Relaxed crystal structures

Y2VO5 (C2/c), relaxed in r2SCAN+U:
{"group": "C2/c", "cell": {"a": 15.083, "b": 6.828, "c": 10.261, "beta": 121.76}, "sites": [["Y", "8f", 0.0326, 0.2396, 0.4558], ["Y", "8f", 0.1339, 0.1418, 0.8328], ["V", "8f", 0.1856, 0.4037, 0.3102], ["O", "8f", 0.0202, 0.1036, 0.903], ["O", "8f", 0.0781, 0.515, 0.1473], ["O", "8f", 0.1115, 0.191, 0.3084], ["O", "8f", 0.194, 0.1595, 0.6675], ["O", "8f", 0.2064, 0.4299, 0.9577]]}

Y5V2O12 (P-1), relaxed in r2SCAN+U:
{"group": "P-1", "cell": {"a": 5.757, "b": 6.701, "c": 7.269, "alpha": 105.66, "beta": 90.28, "gamma": 115.27}, "sites": [["Y", "1a", 0, 0, 0], ["Y", "2i", 0.3083, 0.6127, 0.1416], ["Y", "2i", 0.3075, 0.6197, 0.6693], ["V", "2i", 0.2328, 0.0003, 0.4783], ["O", "2i", 0.0036, 0.0021, 0.6847], ["O", "2i", 0.095, 0.6911, 0.9218], ["O", "2i", 0.1015, 0.6855, 0.4249], ["O", "2i", 0.4044, 0.3067, 0.076], ["O", "2i", 0.4157, 0.3159, 0.5802], ["O", "2i", 0.4857, 0.9999, 0.3182]]}
